Relaxed structures from a DFT study of a Si dangling bond (backed by two Si and one O) near the interface of HfO2/nitrided SiO2 on Si(001)

They can include metastable forms and reference structures, such as a clean host or a free molecule. Learned potentials proposed many of the starting structures, and made any amorphous part.

A reaction's end (H5Hf33N8O122Si124, net moment 1 μB), relaxed in r2SCAN:
292
Lattice="10.8885 0 0 0 10.8885 0 0.129 1.8907 38.3862" pbc="T T T"
O 0.243 6.114 0.002
O 2.253 8.237 0.046
Si 6.526 1.261 0.287
Si 1.677 2.235 0.253
Si 9.965 4.989 0.35
Si 7.024 7.475 0.32
Si 9.158 9.773 0.324
Si 4.718 10.563 0.412
Si 3.852 4.448 0.504
Si 1.227 7.168 0.81
Si 2.821 0.57 1.514
Si 5.547 3.155 1.5
Si 0.062 3.269 1.634
Si 8.242 5.965 1.637
Si 5.486 8.693 1.642
Si 8.127 0.422 1.767
Si 10.772 8.754 1.763
Si 2.732 5.867 1.984
Si 6.862 4.551 2.927
Si 1.417 10.114 2.935
Si 4.127 1.894 2.984
Si 9.561 1.876 2.966
Si 9.473 7.339 3.12
Si 4.147 7.359 3.075
Si 6.805 9.954 3.141
Si 1.327 4.506 3.21
Si 0.064 0.547 4.347
Si 8.2 3.228 4.35
Si 5.431 0.502 4.389
Si 5.531 5.946 4.356
Si 2.733 8.727 4.364
Si 2.778 3.183 4.453
Si 10.863 5.961 4.454
Si 8.159 8.655 4.512
Si 6.826 1.867 5.715
Si 4.141 4.605 5.731
Si 1.389 7.341 5.738
Si 9.583 10.061 5.732
Si 1.394 1.847 5.8
Si 9.515 4.58 5.787
Si 6.822 7.28 5.829
Si 4.08 10.052 5.777
Si 8.196 0.518 7.08
Si 0.024 3.234 7.133
Si 5.479 3.227 7.093
Si 2.766 5.967 7.08
Si 5.445 8.678 7.135
Si 10.909 8.685 7.103
Si 2.736 0.494 7.168
Si 8.189 5.935 7.176
Si 4.111 1.891 8.488
Si 9.525 1.865 8.473
Si 1.408 4.617 8.466
Si 6.802 4.579 8.488
Si 4.099 7.304 8.486
Si 9.588 7.31 8.501
Si 1.357 10.017 8.49
Si 6.844 10.054 8.47
Si 5.482 0.537 9.843
Si 10.889 0.505 9.825
Si 8.18 3.249 9.826
Si 2.697 8.629 9.819
Si 8.194 8.663 9.827
Si 2.756 3.271 9.852
Si 5.448 5.93 9.851
Si 0.088 5.964 9.878
Si 4.062 10.006 11.095
Si 1.346 1.908 11.154
Si 6.803 1.965 11.22
Si 9.577 4.58 11.175
Si 6.849 7.267 11.18
Si 9.573 9.997 11.191
Si 4.08 4.635 11.281
Si 1.463 7.28 11.313
Si 5.36 8.58 12.425
Si 2.712 11.399 12.416
Si 8.202 11.437 12.431
Si 10.912 3.251 12.585
Si 8.266 5.936 12.557
Si 0.062 8.645 12.597
Si 5.449 3.337 12.664
Si 2.828 5.965 12.802
Si 6.7 10.083 13.534
Si 3.977 1.892 13.82
Si 9.528 1.812 13.877
Si 1.437 10.054 13.861
Si 6.873 4.713 14.046
Si 9.626 7.284 13.992
Si 1.345 4.599 14.083
Si 4.299 7.326 14.188
Si 7.815 8.513 14.733
Si 5.197 11.174 14.936
Si 8.366 3.345 15.207
Si 3.025 9.006 15.234
Si 0.194 11.522 15.191
Si 2.393 2.867 15.266
Si 6.485 6.717 15.355
Si 10.584 5.617 15.489
O 9.505 4.42 15.592
O 4.164 10.116 15.627
O 1.242 1.773 15.756
H 7.972 9.164 16.04
O 5.997 1.012 16.119
O 10.368 10.705 16.416
O 7.861 2.74 16.638
O 2.279 8.595 16.63
O 7.267 6.723 16.895
O 10.79 5.879 17.103
Si 7.017 1.499 17.237
H 3.554 1.635 17.404
O 8 11.156 17.579
Si 9.412 10.372 17.668
O 2.29 6.277 17.812
O 4.466 7.816 17.827
O 9.25 8.736 17.808
H 3.185 1.171 17.853
Si 2.833 7.788 17.934
Si 7.979 7.722 18.019
O 6.078 2.003 18.448
Si 0.879 5.688 18.389
O 6.822 8.751 18.482
O 1.42 4.16 18.766
O 4.226 3.952 18.853
O 10.107 11.003 18.994
Si 5.426 8.225 19.072
Si 5.65 3.295 19.295
O 8.298 6.726 19.308
N 2.404 8.325 19.457
Si 2.804 4.213 19.639
N 6.904 4.333 19.582
O 0.272 6.389 19.733
O 5.727 6.881 19.945
O 2.71 11.058 19.853
O 4.826 9.418 19.968
Si 7.029 5.921 20.072
Si 3.223 9.566 20.242
O 8.396 1.896 20.302
Si 9.591 11.746 20.324
O 2.797 5.518 20.565
O 2.851 2.886 20.665
O 0.086 1.686 20.895
O 5.485 2.687 20.913
O 9.792 4.221 21.092
Hf 1.813 7.265 21.201
Hf 7.744 3.526 21.441
O 9.415 10.591 21.43
Hf 9.754 6.327 21.495
O 10.782 8.251 21.596
Hf 1.929 11.528 21.59
Si 4.082 2.76 21.733
N 7.589 5.692 21.676
Si 10.61 3.027 21.868
N 2.693 9.429 21.875
O 8.338 8.211 21.964
Si 9.594 9.194 22.18
O 0.65 5.873 22.313
O 3.602 1.396 22.488
O 1.084 3.311 22.621
O 9.338 2.498 22.731
O 4.082 3.972 22.805
O 2.994 6.735 22.869
O 5.485 8.156 23.041
Hf 7.126 7.137 23.249
O 7.01 3.397 23.387
Hf 2.154 4.932 23.422
O 1.36 11.3 23.507
O 9.23 6.339 23.658
Hf 3.654 8.522 23.672
O 9.707 9.578 23.757
O 1.454 8.357 24.311
Hf 8.368 2.298 24.54
Hf 5.356 4.121 24.55
Hf 3.078 1.264 24.587
O 4.946 2.106 24.624
O 6.389 5.875 24.761
O 7.108 11.565 24.755
Hf 0.57 9.984 24.95
O 2.054 3.011 25.044
O 1.089 5.636 24.989
O 3.597 10.266 25.032
O 3.615 4.917 25.143
O 7.509 8.288 25.058
O 9.822 11.827 25.073
O 9.916 3.652 25.175
Hf 9.944 5.64 25.344
Hf 8.317 10.091 25.343
O 3.751 7.64 25.514
Hf 0.335 2.284 25.961
Hf 1.949 7.225 26.007
O 1.502 11.494 26.01
O 9.951 9.481 26.297
O 7.721 2.579 26.435
Hf 5.784 1.409 26.473
Hf 6.922 6.852 26.54
O 5.34 3.589 26.615
O 8.493 5.725 26.636
O 3.662 1.61 26.698
Hf 3.225 3.78 26.844
O 1.436 9.063 26.758
O 10.872 6.692 27.048
Hf 3.07 10.39 27.195
O 5.591 8.188 27.331
O 7.704 10.887 27.271
O 10.232 1.798 27.624
O 1.404 3.23 27.587
O 2.624 5.93 27.64
O 5.101 10.631 27.556
O 5.85 5.761 27.92
O 8.103 8.205 28.003
Hf 10.091 8.485 27.995
Hf 8.295 1.811 28.265
O 6.217 1.949 28.423
Hf 6.576 9.548 28.534
Hf 4.396 7.171 28.615
O 3.091 8.786 28.633
O 1.927 11.225 28.664
O 3.884 3.81 28.839
Hf 5.937 3.911 28.805
Hf 0.9 5.732 28.864
Hf 0.729 1.967 29.192
O 7.927 3.599 29.328
O 10.316 10.022 29.264
O 0.563 7.67 29.36
O 10.707 4.077 29.516
O 5.615 8.312 29.835
Hf 1.532 9.591 29.931
O 9.531 1.698 29.976
O 4.635 6.05 30.325
O 7.374 10.482 30.272
O 2.056 5.665 30.367
O 1.993 2.871 30.597
Hf 3.422 4.371 30.797
O 5.522 3.58 30.887
Hf 9.303 3.688 30.897
O 0.849 11.603 30.935
O 8.815 5.588 31.119
O 3.022 9.792 31.16
Hf 9.727 10.914 31.207
O 0.182 9.277 31.646
Hf 5.474 7.462 31.724
Si 6.702 10.66 31.848
Si 6.04 2.662 32.149
N 5.549 11.95 32.056
O 7.723 2.768 32.301
O 0.152 4.114 32.334
Hf 1.186 2.262 32.391
N 5.718 9.377 32.38
Si 8.471 6.387 32.488
O 9.114 7.895 32.516
N 10.115 1.728 32.591
O 6.894 6.479 32.628
O 0.549 6.679 32.599
Hf 4 10.463 32.644
Si 10.711 8.133 32.719
N 8.168 10.975 32.657
O 3.08 3.859 32.813
O 3.993 6.948 32.891
Si 8.587 12.482 33.285
Si 10.886 5.354 33.364
O 5.57 3.435 33.499
O 2.599 12.044 33.484
O 9.288 5.575 33.654
O 2.92 9.482 33.995
Si 4.137 3.875 34.075
O 0.309 8.651 34.167
Si 3.966 6.799 34.492
O 1.038 2.518 34.845
O 0.716 5.05 34.786
Si 1.812 8.626 34.778
O 8.278 1.889 34.867
O 4.247 5.257 34.867
Si 2.491 1.749 35.01
O 2.475 7.166 35.013
O 3.669 2.812 35.211
O 5.134 7.692 35.211
Si 0.438 3.786 35.757
O 9.739 3.709 35.971
O 1.596 9.264 36.235
Si 8.678 2.529 36.319
O 2.506 11.669 36.259
O 4.247 9.711 36.622
Si 5.134 8.351 36.686
Si 2.73 10.196 36.875
O 7.389 3.105 37.146
O 1.215 3.722 37.155
O 6.581 8.738 37.291
O 9.555 12.402 37.258
H 9.589 6.367 37.436
H 4.614 12.103 37.382
O 4.453 7.269 37.654
O 2.911 5.27 38.272
O 8.247 10.489 38.258

A reaction's end (H5Hf33N8O122Si124, net moment 1 μB), relaxed in r2SCAN:
292
Lattice="10.8885 0 0 0 10.8885 0 0.129 1.8907 38.3862" pbc="T T T"
O 0.246 6.111 0.003
O 2.253 8.237 0.046
Si 6.528 1.257 0.289
Si 1.679 2.232 0.253
Si 7.026 7.471 0.321
Si 9.16 9.771 0.324
Si 9.969 4.986 0.351
Si 4.72 10.559 0.415
Si 3.856 4.445 0.504
Si 1.229 7.166 0.81
Si 2.823 0.566 1.514
Si 5.55 3.152 1.502
Si 0.065 3.266 1.636
Si 8.244 5.961 1.638
Si 5.489 8.689 1.644
Si 8.129 0.418 1.768
Si 10.774 8.75 1.764
Si 2.735 5.864 1.983
Si 6.865 4.547 2.928
Si 1.419 10.11 2.936
Si 4.129 1.89 2.986
Si 9.565 1.872 2.967
Si 9.476 7.334 3.121
Si 4.15 7.354 3.077
Si 6.808 9.949 3.143
Si 1.331 4.503 3.211
Si 0.067 0.543 4.349
Si 5.433 0.497 4.39
Si 8.203 3.223 4.351
Si 5.534 5.942 4.358
Si 2.736 8.722 4.366
Si 2.782 3.179 4.456
Si 10.867 5.956 4.455
Si 8.162 8.65 4.514
Si 6.829 1.861 5.716
Si 4.146 4.6 5.734
Si 1.393 7.335 5.739
Si 9.586 10.056 5.734
Si 1.397 1.841 5.801
Si 9.519 4.574 5.788
Si 6.826 7.274 5.831
Si 4.084 10.046 5.778
Si 8.199 0.513 7.081
Si 0.028 3.229 7.135
Si 5.484 3.222 7.096
Si 2.77 5.963 7.083
Si 0.024 8.679 7.104
Si 5.448 8.672 7.137
Si 2.74 0.488 7.17
Si 8.193 5.929 7.178
Si 4.115 1.885 8.49
Si 9.528 1.859 8.475
Si 1.412 4.611 8.467
Si 6.808 4.572 8.492
Si 4.103 7.298 8.489
Si 9.592 7.304 8.502
Si 1.361 10.009 8.492
Si 6.848 10.047 8.472
Si 5.488 0.531 9.846
Si 10.89 0.496 9.825
Si 8.186 3.243 9.831
Si 2.702 8.623 9.823
Si 8.197 8.657 9.829
Si 2.759 3.264 9.853
Si 5.452 5.922 9.854
Si 0.093 5.958 9.88
Si 4.065 10.003 11.098
Si 1.348 1.899 11.152
Si 6.81 1.957 11.224
Si 9.585 4.573 11.179
Si 6.853 7.26 11.181
Si 9.575 9.99 11.193
Si 4.083 4.626 11.284
Si 1.467 7.272 11.316
Si 5.363 8.573 12.426
Si 2.715 11.395 12.418
Si 8.207 11.43 12.439
Si 10.916 3.242 12.587
Si 8.271 5.929 12.559
Si 0.065 8.638 12.599
Si 5.451 3.326 12.666
Si 2.827 5.951 12.806
Si 6.705 10.073 13.537
Si 3.978 1.88 13.825
Si 9.535 1.805 13.885
Si 1.438 10.049 13.863
Si 6.877 4.705 14.046
Si 9.634 7.273 13.994
Si 1.355 4.571 14.092
Si 4.301 7.317 14.186
Si 7.822 8.503 14.733
Si 5.198 11.162 14.939
Si 8.367 3.337 15.211
Si 3.025 8.995 15.23
Si 0.205 11.519 15.202
Si 2.409 2.847 15.298
Si 6.489 6.709 15.354
Si 10.591 5.603 15.489
O 9.505 4.413 15.599
O 4.165 10.103 15.631
O 1.259 1.752 15.785
H 7.981 9.156 16.039
O 6 0.994 16.122
O 10.366 10.703 16.42
H 3.09 3.363 16.507
O 7.854 2.735 16.64
O 2.273 8.578 16.621
O 7.27 6.717 16.895
O 10.794 5.874 17.102
Si 7.012 1.494 17.242
H 3.363 1.187 17.534
O 8 11.157 17.594
Si 9.413 10.371 17.674
O 2.291 6.269 17.822
O 4.463 7.811 17.822
O 9.25 8.735 17.813
Si 2.831 7.783 17.931
Si 7.979 7.72 18.018
O 6.061 2.001 18.444
Si 0.876 5.688 18.394
O 6.819 8.749 18.474
O 1.408 4.16 18.783
O 4.214 3.947 18.864
O 10.111 11.003 19
Si 5.423 8.224 19.066
Si 5.642 3.293 19.298
O 8.295 6.725 19.309
N 2.402 8.332 19.45
N 6.895 4.333 19.581
Si 2.793 4.214 19.653
O 0.267 6.399 19.732
O 2.721 11.073 19.843
O 5.723 6.883 19.941
O 4.826 9.421 19.958
Si 7.023 5.922 20.07
Si 3.224 9.576 20.228
O 8.396 1.907 20.294
Si 9.588 11.752 20.323
O 2.788 5.518 20.578
O 2.844 2.885 20.678
O 0.084 1.689 20.899
O 5.483 2.685 20.914
O 9.788 4.228 21.093
Hf 1.808 7.281 21.199
Hf 7.741 3.531 21.44
O 9.394 10.6 21.429
Hf 9.749 6.335 21.491
O 10.778 8.265 21.59
Hf 1.934 11.535 21.581
Si 4.083 2.761 21.738
N 7.583 5.695 21.674
Si 10.606 3.033 21.868
N 2.692 9.438 21.863
O 8.336 8.213 21.961
Si 9.587 9.202 22.177
O 0.645 5.889 22.311
O 3.606 1.396 22.491
O 1.077 3.325 22.624
O 9.332 2.502 22.729
O 4.083 3.977 22.805
O 2.992 6.748 22.863
O 5.484 8.165 23.037
Hf 7.123 7.141 23.248
O 7.007 3.402 23.387
Hf 2.154 4.945 23.412
O 1.36 11.307 23.5
O 9.226 6.344 23.656
Hf 3.653 8.533 23.667
O 9.704 9.585 23.753
O 1.453 8.366 24.305
Hf 8.365 2.303 24.541
Hf 5.353 4.127 24.55
Hf 3.074 1.271 24.586
O 4.943 2.112 24.625
O 6.387 5.881 24.76
O 7.105 11.57 24.754
Hf 0.567 9.992 24.944
O 2.052 3.016 25.046
O 1.088 5.644 24.982
O 3.595 10.273 25.03
O 3.612 4.923 25.14
O 7.506 8.293 25.056
O 9.82 11.833 25.072
O 9.914 3.657 25.174
Hf 9.943 5.646 25.34
Hf 8.315 10.095 25.342
O 3.75 7.647 25.505
Hf 0.333 2.29 25.961
Hf 1.95 7.231 26
O 1.499 11.499 26.007
O 9.951 9.485 26.293
O 7.719 2.583 26.436
Hf 5.781 1.414 26.471
Hf 6.921 6.857 26.539
O 5.337 3.595 26.615
O 8.492 5.73 26.633
O 3.659 1.615 26.698
Hf 3.221 3.785 26.841
O 1.436 9.068 26.753
O 10.872 6.697 27.043
Hf 3.068 10.395 27.193
O 5.588 8.192 27.329
O 7.703 10.891 27.27
O 10.23 1.803 27.624
O 1.401 3.238 27.587
O 2.624 5.935 27.635
O 5.099 10.634 27.553
O 5.85 5.765 27.919
O 8.101 8.21 27.999
Hf 10.09 8.489 27.991
Hf 8.293 1.813 28.265
O 6.215 1.953 28.422
Hf 6.574 9.552 28.531
Hf 4.394 7.175 28.613
O 3.089 8.791 28.63
O 1.925 11.23 28.662
O 3.881 3.814 28.838
Hf 5.934 3.915 28.803
Hf 0.9 5.736 28.859
Hf 0.727 1.97 29.192
O 7.925 3.603 29.325
O 10.315 10.025 29.261
O 0.562 7.674 29.355
O 10.703 4.085 29.513
O 5.614 8.315 29.833
Hf 1.53 9.594 29.928
O 9.53 1.704 29.978
O 4.634 6.053 30.324
O 7.372 10.487 30.268
O 2.055 5.67 30.363
O 1.989 2.876 30.597
Hf 3.42 4.375 30.796
O 5.522 3.584 30.886
Hf 9.299 3.697 30.892
O 0.849 11.605 30.933
O 8.811 5.595 31.119
O 3.02 9.793 31.158
Hf 9.726 10.916 31.207
O 0.18 9.276 31.643
Hf 5.472 7.465 31.722
Si 6.7 10.663 31.844
Si 6.041 2.664 32.147
N 5.549 11.953 32.053
O 7.726 2.769 32.3
O 0.145 4.113 32.334
Hf 1.183 2.262 32.391
N 5.716 9.38 32.376
Si 8.468 6.391 32.49
O 9.112 7.898 32.519
N 10.119 1.719 32.599
O 6.891 6.483 32.63
O 0.546 6.678 32.598
Hf 3.999 10.466 32.642
Si 10.71 8.134 32.718
N 8.166 10.976 32.654
O 3.079 3.862 32.812
O 3.992 6.951 32.889
Si 8.587 12.48 33.286
Si 10.882 5.354 33.363
O 5.57 3.437 33.497
O 2.6 12.046 33.483
O 9.284 5.576 33.654
O 2.922 9.485 33.995
Si 4.137 3.877 34.073
O 0.312 8.653 34.163
Si 3.966 6.801 34.49
O 1.039 2.519 34.846
O 0.714 5.05 34.785
Si 1.813 8.629 34.777
O 8.277 1.889 34.868
O 4.248 5.259 34.865
Si 2.493 1.75 35.009
O 2.476 7.168 35.013
O 3.67 2.814 35.209
O 5.135 7.694 35.21
Si 0.438 3.786 35.758
O 9.739 3.708 35.972
O 1.596 9.267 36.233
Si 8.678 2.527 36.32
O 2.511 11.669 36.258
O 4.248 9.708 36.625
Si 5.136 8.349 36.686
Si 2.731 10.196 36.875
O 7.39 3.102 37.148
O 1.216 3.723 37.155
O 6.583 8.737 37.292
O 9.555 12.399 37.258
H 9.592 6.362 37.438
H 4.617 12.098 37.385
O 4.457 7.264 37.654
O 2.914 5.267 38.273
O 8.25 10.485 38.259

A reaction's end (H5Hf33N8O122Si124, net moment 1 μB), relaxed in r2SCAN:
292
Lattice="10.8885 0 0 0 10.8885 0 0.129 1.8907 38.3862" pbc="T T T"
O 0.243 6.116 0.003
O 2.253 8.239 0.047
Si 6.526 1.262 0.288
Si 1.677 2.236 0.253
Si 7.024 7.476 0.321
Si 9.158 9.775 0.325
Si 9.966 4.991 0.35
Si 4.718 10.565 0.413
Si 3.853 4.45 0.505
Si 1.227 7.17 0.81
Si 2.821 0.571 1.515
Si 5.547 3.157 1.501
Si 0.062 3.271 1.635
Si 8.242 5.966 1.638
Si 5.486 8.694 1.643
Si 8.127 0.423 1.768
Si 10.772 8.755 1.764
Si 2.732 5.869 1.984
Si 6.862 4.552 2.928
Si 1.417 10.116 2.936
Si 4.127 1.895 2.986
Si 9.562 1.877 2.966
Si 9.473 7.34 3.121
Si 4.147 7.36 3.076
Si 6.805 9.955 3.142
Si 1.327 4.508 3.211
Si 0.064 0.549 4.348
Si 5.431 0.503 4.39
Si 8.2 3.229 4.351
Si 5.531 5.948 4.357
Si 2.733 8.728 4.366
Si 2.779 3.184 4.454
Si 10.864 5.962 4.455
Si 8.159 8.656 4.513
Si 6.826 1.868 5.716
Si 4.141 4.606 5.732
Si 1.39 7.342 5.739
Si 9.583 10.062 5.734
Si 1.394 1.848 5.801
Si 9.515 4.581 5.787
Si 6.822 7.281 5.83
Si 4.081 10.053 5.778
Si 8.196 0.52 7.081
Si 0.024 3.235 7.134
Si 5.479 3.228 7.094
Si 2.767 5.968 7.082
Si 5.445 8.679 7.136
Si 10.909 8.686 7.104
Si 2.736 0.496 7.169
Si 8.189 5.936 7.177
Si 4.111 1.892 8.489
Si 9.525 1.866 8.475
Si 1.408 4.618 8.467
Si 6.802 4.58 8.489
Si 4.099 7.305 8.487
Si 9.588 7.311 8.501
Si 1.357 10.018 8.491
Si 6.845 10.055 8.471
Si 5.482 0.538 9.845
Si 10.889 0.506 9.827
Si 8.18 3.251 9.827
Si 2.697 8.63 9.82
Si 8.194 8.664 9.828
Si 2.757 3.272 9.853
Si 5.448 5.931 9.853
Si 0.088 5.965 9.879
Si 4.062 10.007 11.096
Si 1.347 1.909 11.156
Si 6.803 1.966 11.221
Si 9.577 4.581 11.176
Si 6.85 7.268 11.181
Si 9.573 9.998 11.192
Si 4.08 4.636 11.282
Si 1.463 7.281 11.314
Si 5.36 8.581 12.426
Si 2.713 11.4 12.418
Si 8.201 11.438 12.432
Si 10.912 3.252 12.586
Si 8.266 5.937 12.558
Si 0.062 8.646 12.599
Si 5.449 3.338 12.665
Si 2.828 5.966 12.803
Si 6.7 10.084 13.535
Si 3.977 1.893 13.822
Si 9.527 1.813 13.878
Si 1.437 10.055 13.862
Si 6.874 4.715 14.047
Si 9.626 7.285 13.994
Si 1.345 4.6 14.084
Si 4.299 7.327 14.189
Si 7.816 8.514 14.734
Si 5.197 11.174 14.938
Si 8.366 3.346 15.208
Si 3.024 9.006 15.235
Si 0.194 11.523 15.192
Si 2.393 2.868 15.267
Si 6.485 6.718 15.356
Si 10.584 5.618 15.491
O 9.506 4.42 15.594
O 4.163 10.117 15.629
O 1.241 1.775 15.757
H 7.973 9.166 16.041
O 5.997 1.01 16.122
O 10.368 10.706 16.417
O 7.86 2.741 16.638
O 2.277 8.594 16.63
O 7.268 6.724 16.896
O 10.79 5.88 17.105
Si 7.017 1.5 17.239
H 3.548 1.639 17.403
O 8 11.158 17.582
Si 9.413 10.373 17.669
O 2.289 6.278 17.814
O 4.465 7.817 17.828
O 9.25 8.738 17.81
H 3.193 1.171 17.861
Si 2.833 7.789 17.935
Si 7.979 7.724 18.02
O 6.077 2.005 18.449
Si 0.879 5.689 18.39
O 6.821 8.753 18.481
O 1.419 4.161 18.769
O 4.225 3.954 18.855
O 10.109 11.005 18.996
Si 5.425 8.226 19.072
Si 5.65 3.297 19.297
O 8.297 6.728 19.309
N 2.404 8.326 19.458
Si 2.803 4.214 19.642
N 6.903 4.335 19.583
O 0.272 6.391 19.734
O 5.727 6.883 19.945
O 2.709 11.059 19.854
O 4.825 9.42 19.968
Si 7.028 5.923 20.073
Si 3.223 9.567 20.243
O 8.396 1.9 20.302
Si 9.591 11.748 20.324
O 2.795 5.518 20.568
O 2.851 2.886 20.667
O 0.086 1.687 20.897
O 5.485 2.689 20.914
O 9.791 4.223 21.093
Hf 1.812 7.268 21.203
Hf 7.744 3.528 21.442
O 9.411 10.593 21.429
Hf 9.753 6.329 21.496
O 10.781 8.254 21.596
Hf 1.93 11.531 21.591
Si 4.083 2.762 21.734
N 7.588 5.694 21.677
Si 10.609 3.029 21.869
N 2.693 9.431 21.876
O 8.338 8.213 21.965
Si 9.593 9.196 22.181
O 0.649 5.876 22.315
O 3.603 1.397 22.49
O 1.083 3.313 22.622
O 9.337 2.5 22.732
O 4.083 3.974 22.806
O 2.993 6.737 22.87
O 5.484 8.158 23.041
Hf 7.126 7.139 23.251
O 7.01 3.399 23.388
Hf 2.155 4.935 23.423
O 1.36 11.303 23.507
O 9.229 6.341 23.659
Hf 3.654 8.524 23.673
O 9.707 9.581 23.757
O 1.453 8.36 24.312
Hf 8.367 2.3 24.542
Hf 3.078 1.266 24.588
O 4.945 2.108 24.625
Hf 5.356 4.123 24.551
O 6.389 5.877 24.762
O 7.107 11.567 24.756
O 2.054 3.013 25.045
O 1.089 5.638 24.99
Hf 0.569 9.986 24.95
O 3.596 10.268 25.033
O 3.615 4.919 25.144
O 7.509 8.29 25.059
O 9.822 11.829 25.074
O 9.916 3.654 25.176
Hf 9.944 5.642 25.345
Hf 8.317 10.093 25.344
O 3.751 7.643 25.515
Hf 0.335 2.286 25.962
Hf 1.949 7.227 26.007
O 1.502 11.496 26.01
O 9.951 9.483 26.297
O 7.721 2.581 26.437
Hf 5.783 1.411 26.473
Hf 6.922 6.854 26.541
O 5.339 3.591 26.616
O 8.493 5.727 26.637
O 3.662 1.612 26.699
Hf 3.224 3.782 26.845
O 1.435 9.065 26.759
O 10.872 6.694 27.048
Hf 3.07 10.392 27.195
O 5.591 8.19 27.331
O 7.704 10.889 27.272
O 10.232 1.799 27.625
O 1.404 3.232 27.588
O 2.624 5.932 27.641
O 5.101 10.632 27.557
O 5.851 5.763 27.921
O 8.103 8.207 28.004
Hf 10.091 8.487 27.996
Hf 8.295 1.812 28.266
O 6.217 1.95 28.424
Hf 6.576 9.55 28.534
Hf 4.396 7.173 28.615
O 3.091 8.788 28.633
O 1.927 11.227 28.665
O 3.883 3.812 28.84
Hf 5.937 3.913 28.805
Hf 0.9 5.734 28.865
Hf 0.729 1.969 29.194
O 7.927 3.601 29.328
O 10.316 10.024 29.264
O 0.563 7.672 29.36
O 10.706 4.08 29.516
O 5.615 8.314 29.836
Hf 1.532 9.593 29.931
O 9.531 1.701 29.978
O 4.635 6.052 30.326
O 7.373 10.484 30.272
O 2.056 5.667 30.368
O 1.992 2.873 30.598
Hf 3.422 4.373 30.797
O 5.523 3.583 30.888
Hf 9.302 3.692 30.896
O 0.849 11.605 30.936
O 8.814 5.591 31.119
O 3.022 9.793 31.16
Hf 9.727 10.915 31.209
O 0.182 9.278 31.647
Hf 5.473 7.464 31.724
Si 6.701 10.662 31.848
Si 6.041 2.664 32.15
N 5.55 11.952 32.057
O 7.725 2.769 32.302
O 0.15 4.115 32.335
Hf 1.185 2.263 32.392
N 5.717 9.379 32.38
Si 8.47 6.39 32.489
O 9.113 7.898 32.517
N 10.117 1.726 32.595
O 6.893 6.482 32.629
O 0.548 6.68 32.599
Hf 4 10.466 32.645
Si 10.711 8.134 32.72
N 8.168 10.976 32.657
O 3.081 3.861 32.813
O 3.993 6.95 32.892
Si 8.587 12.482 33.287
Si 10.885 5.355 33.364
O 5.571 3.438 33.499
O 2.6 12.046 33.485
O 9.287 5.577 33.655
O 2.92 9.485 33.996
Si 4.138 3.877 34.075
O 0.31 8.652 34.167
Si 3.966 6.801 34.493
O 1.039 2.521 34.846
O 0.715 5.052 34.787
Si 1.812 8.628 34.779
O 8.277 1.89 34.869
O 4.248 5.259 34.868
Si 2.493 1.751 35.01
O 2.476 7.168 35.015
O 3.671 2.813 35.211
O 5.134 7.694 35.212
Si 0.438 3.788 35.758
O 9.739 3.71 35.97
O 1.596 9.267 36.235
Si 8.678 2.53 36.32
O 2.507 11.671 36.26
O 4.247 9.713 36.623
Si 5.134 8.353 36.686
Si 2.73 10.198 36.875
O 7.389 3.106 37.147
O 1.215 3.724 37.156
O 6.581 8.74 37.292
O 9.555 12.403 37.259
H 9.589 6.368 37.437
H 4.614 12.104 37.383
O 4.453 7.27 37.655
O 2.911 5.272 38.273
O 8.247 10.49 38.259
